Relaxed surfaces of AlInF4 (Pnma)

Miller indices refer to the conventional cell with roughly a = 5.1 Å, b = 12.8 Å, c = 5.0 Å. A slab's termination, or an adsorbate's site, needn't be the most stable one. Unless it was free, the lattice is the bulk crystal's, which may come from another functional.

A (010) slab (4 Al, 16 F and 4 In atoms), relaxed in r2SCAN with the first 10 atoms held:
24
Lattice="4.9655 0 0 0 5.1415 0 0 0 25.6364" pbc="T T F"
F 4.466 0.057 10.582
F 2.982 2.627 10.582
In 0.107 1.945 12.073
In 2.375 4.515 12.073
F 4.466 0.057 13.564
F 2.982 2.627 13.564
F 1.347 1.183 14.889
F 1.136 3.754 14.889
Al 0 0 15.27
Al 2.483 2.571 15.27
F 0.777 0.226 7.304
F 1.706 2.796 7.304
F 3.589 1.314 8.543
F 3.859 3.885 8.543
Al 0.012 0.151 8.807
Al 2.471 2.722 8.807
F 1.065 1.579 9.508
F 1.418 4.15 9.508
F 3.833 1.392 15.718
F 3.615 3.963 15.718
F 1.944 2.542 16.983
F 0.539 5.113 16.983
In 0.055 1.355 18.724
In 2.428 3.926 18.724
